Relaxed surfaces of La7Nb3W4O30 (P-1)

Miller indices refer to the conventional cell with roughly a = 7.0 Å, b = 10.2 Å, c = 10.3 Å, alpha = 115.0°, beta = 103.4°, gamma = 102.6°. A slab's termination, or an adsorbate's site, needn't be the most stable one. Unless it was free, the lattice is the bulk crystal's, which may come from another functional.

A (001) slab (14 La, 6 Nb, 60 O and 8 W atoms), relaxed in r2SCAN:
88
Lattice="6.8737 0 0 -2.201 9.8734 0 0 0 33.3917" pbc="T T F"
O 2.548 4.259 7.882
O 0.378 6.037 8.423
O -0.036 3.429 8.939
La 4.761 4.638 8.995
W 1.322 4.69 9.086
O 4.483 2.08 9.396
O 4.769 7.043 9.418
O 2.204 8.399 9.413
O 2.685 5.711 10.069
O 2.131 0.566 10.472
O 1.949 3.298 10.521
W 3.375 7.664 10.497
La -0.064 7.982 10.459
La -0.108 1.734 10.818
Nb 3.386 1.923 10.837
O 0.072 5.388 10.937
O 4.353 9.07 11.07
O 4.549 3.925 11.249
O 2.069 7.437 11.88
O 4.736 1.282 11.986
O 4.609 6.534 12.094
La 2.326 4.899 12.419
Nb 5.761 4.977 12.441
O 0.069 3.321 12.742
O -0.155 8.51 12.767
O 2.553 2.398 12.92
O 0.202 0.802 13.554
O 0.085 5.921 13.666
O 4.481 4.415 13.922
Nb 1.227 7.892 13.903
La 4.702 8.172 14.07
W 1.165 2.171 14.215
O 2.44 9.268 14.202
O 2.659 6.547 14.335
La 4.636 1.836 14.368
O 2.001 4.065 14.842
O 2.293 1.268 15.301
O -0.162 2.775 15.325
O 0.157 8.002 15.404
W 3.425 5.106 15.672
O 4.758 6.362 15.769
La -0.043 5.164 16.095
O 4.649 9.187 16.392
O 4.376 3.843 16.524
O 4.766 1.044 16.868
O 2.292 5.573 17
La 0.11 9.596 17.297
O 2.183 8.399 17.622
W 3.516 9.654 17.72
O -0.09 6.759 17.988
O 2.43 2.112 18.067
O -0.025 3.619 18.091
O 0.267 0.822 18.55
La 4.505 3.051 19.024
O 4.282 8.213 19.057
W 1.104 2.716 19.176
O 4.501 5.492 19.19
La 2.239 6.588 19.322
O 4.661 0.472 19.469
Nb -1.159 6.868 19.489
O -0.018 8.839 19.725
O 2.066 4.084 19.837
O -0.285 2.489 20.471
O 2.199 1.566 20.65
O 0.222 6.25 20.624
Nb 1.179 9.783 20.951
La 4.614 9.861 20.973
O 2.332 8.226 21.297
O 4.406 3.605 21.406
O 4.872 7.323 21.512
O 4.592 0.962 22.142
O 2.588 5.69 22.322
O -0.005 9.373 22.455
Nb 5.755 2.964 22.555
La 2.376 3.153 22.573
O 0.319 1.589 22.871
O 0.137 4.321 22.919
La 0.131 6.778 22.933
W 3.566 7.096 22.894
O 4.256 9.049 23.323
O 4.659 2.807 23.995
O 4.737 6.361 23.978
O 2.172 7.717 23.974
W 0.947 0.197 24.306
La 4.381 0.249 24.396
O 2.304 1.458 24.453
O -0.311 8.723 24.969
O 6.594 0.628 25.51

A (01-1) slab (14 La, 6 Nb, 60 O and 8 W atoms), relaxed in r2SCAN:
88
Lattice="6.8737 0 0 -2.3136 9.8774 0 0 0 33.4075" pbc="T T F"
O 2.58 4.215 7.897
O 0.361 5.947 8.309
O -0.002 3.397 9.037
La 4.812 4.728 9.007
W 1.341 4.689 9.069
O 4.808 7.052 9.365
O 4.423 2.117 9.459
O 2.069 8.447 9.457
O 2.656 5.697 10.063
La -0.078 7.951 10.441
O 2.034 3.265 10.549
Nb 3.37 7.723 10.468
O 2.326 0.627 10.608
La -0.012 1.696 10.91
W 3.442 2.005 10.931
O 0.056 5.426 10.886
O 4.449 9.146 11.036
O 4.551 3.945 11.283
O 4.773 1.306 11.986
O 2.017 7.439 11.97
O 4.671 6.571 12.142
La 2.38 4.945 12.433
Nb -1.059 5.002 12.446
O 0.097 3.382 12.712
O -0.098 8.577 12.823
O 2.697 2.465 12.874
O 0.203 0.827 13.549
O 0.197 5.991 13.616
W 1.266 7.888 13.853
O 4.564 4.472 13.961
La 4.715 8.267 14.027
O 2.375 9.278 14.129
Nb 1.259 2.184 14.261
La 4.741 1.929 14.403
O 2.676 6.652 14.357
O 2.104 4.158 14.868
O 2.48 1.227 15.292
O -0.109 2.839 15.367
O 0.302 7.97 15.375
W 3.506 5.167 15.707
O 4.832 6.43 15.727
La 0.032 5.152 16.114
O 4.703 9.208 16.38
O 4.463 3.934 16.582
O 4.928 1.066 16.826
O 2.374 5.67 17.027
La 0.172 9.726 17.293
O 2.246 8.448 17.68
W 3.572 9.711 17.701
O 2.626 2.162 18.041
O -0.099 6.908 18.032
O 0.037 3.773 18.115
O 0.413 0.843 18.54
La 4.651 3.072 19.005
Nb 1.258 2.816 19.147
O 4.401 8.226 19.05
O 4.703 5.6 19.279
O 4.827 0.528 19.447
La 2.363 6.611 19.381
W -1.062 6.99 19.555
O 0.007 8.887 19.792
O 2.314 4.173 19.859
O -0.179 2.535 20.534
O 0.302 6.301 20.585
O 2.42 1.618 20.695
La 0.137 0.056 20.974
Nb 1.263 9.876 20.961
O 2.407 8.307 21.266
O 4.618 3.694 21.422
O 5.06 7.438 21.437
O 4.84 1.056 22.124
O 2.628 5.732 22.371
W 5.949 2.995 22.476
La 2.529 3.304 22.497
O 0.147 9.452 22.521
O 0.191 4.373 22.8
O 0.483 1.735 22.859
Nb 3.708 7.155 22.94
La 0.282 6.926 22.966
O 4.422 9.181 23.344
O 4.968 2.884 23.948
O 5.008 6.431 23.951
O 2.27 7.825 24.042
W 1.176 0.312 24.339
La 4.579 0.272 24.401
O 2.519 1.604 24.37
O -0.157 8.931 25.098
O -0.063 0.785 25.51

A (010) slab (14 La, 6 Nb, 60 O and 8 W atoms), relaxed in r2SCAN:
88
Lattice="6.8737 0 0 2.3591 9.894 0 0 0 33.5092" pbc="T T F"
O 4.331 4.333 7.955
O 6.764 6.063 8.482
La 2.229 4.726 8.985
O 7.075 3.392 9.1
Nb 5.693 4.729 9.112
O 2.266 7.141 9.439
O 2.588 1.999 9.492
O 4.855 8.429 9.487
O 4.259 5.764 10.193
W 3.671 7.681 10.548
La 7.097 7.87 10.461
O 4.933 3.237 10.619
O 4.707 0.577 10.663
La 7.054 1.775 10.913
W 3.574 1.954 10.951
O 6.882 5.451 11.043
O 2.698 9.086 11.165
O 2.386 3.891 11.298
O 4.964 7.482 11.979
O 2.249 1.321 12.057
O 2.368 6.543 12.159
La 4.699 4.93 12.482
Nb 1.255 4.988 12.503
O 6.848 3.369 12.794
O 7.147 8.506 12.849
O 4.363 2.406 12.965
O 6.739 0.856 13.563
O 6.853 5.994 13.708
W 5.807 7.878 13.939
O 2.414 4.394 13.986
La 2.346 8.232 14.16
O 4.69 9.279 14.167
W 5.776 2.215 14.278
O 4.398 6.655 14.372
La 2.326 1.9 14.522
O 5.002 4.066 14.859
O 4.662 1.27 15.336
O 7.117 2.749 15.41
O 6.765 8.024 15.443
Nb 3.566 5.142 15.804
O 2.203 6.433 15.777
La 7.063 5.134 16.122
O 2.346 9.259 16.374
O 2.507 3.893 16.659
O 2.279 1.042 16.85
O 4.799 5.57 17.136
La 6.955 9.695 17.387
O 4.942 8.396 17.733
Nb 3.578 9.687 17.705
O 4.542 2.186 18.099
O 7.254 6.805 18.066
O 6.997 3.665 18.174
O 6.657 0.869 18.651
La 2.459 3.035 18.987
O 2.746 8.174 19.137
W 5.883 2.719 19.231
O 2.454 5.55 19.343
La 4.799 6.597 19.35
O 2.372 0.541 19.523
W 8.211 6.951 19.57
O 7.166 8.835 19.801
O 4.92 4.079 19.946
O 7.296 2.529 20.544
O 4.811 1.566 20.716
O 6.872 6.323 20.66
La 0.087 0.005 21.027
Nb 5.89 9.841 21.006
O 4.777 8.286 21.35
O 2.536 3.614 21.452
O 2.181 7.347 21.53
O 2.4 1.044 22.211
O 4.447 5.743 22.344
O 7.136 9.378 22.466
W 1.211 2.981 22.559
La 4.605 3.16 22.596
O 6.952 4.358 22.846
O 6.726 1.698 22.891
La 6.922 6.959 23.048
W 3.474 7.148 22.961
O 2.885 9.065 23.316
O 2.198 2.936 24.017
O 2.289 6.4 24.022
O 4.879 7.688 24.07
Nb 5.966 0.206 24.397
O 4.585 1.543 24.409
La 2.556 0.209 24.525
O 7.254 8.766 25.027
O 0.455 0.602 25.555
